Relaxed crystal structures

Hf2MoGe2 (P4/mbm), relaxed in r2SCAN:
{"group": "P4/mbm", "cell": {"a": 6.775, "c": 3.782}, "sites": [["Hf", "4g", 0.1732, 0.6732, 0], ["Mo", "2b", 0, 0, 0.5], ["Ge", "4h", 0.3684, 0.8684, 0.5]]}

Hf3AsN (Cmcm), relaxed in r2SCAN:
{"group": "Cmcm", "cell": {"a": 3.42, "b": 11.116, "c": 8.412}, "sites": [["Hf", "4c", 0, 0.0572, 0.25], ["Hf", "8f", 0, 0.3669, 0.0557], ["As", "4c", 0, 0.7431, 0.25], ["N", "4a", 0, 0, 0]]}
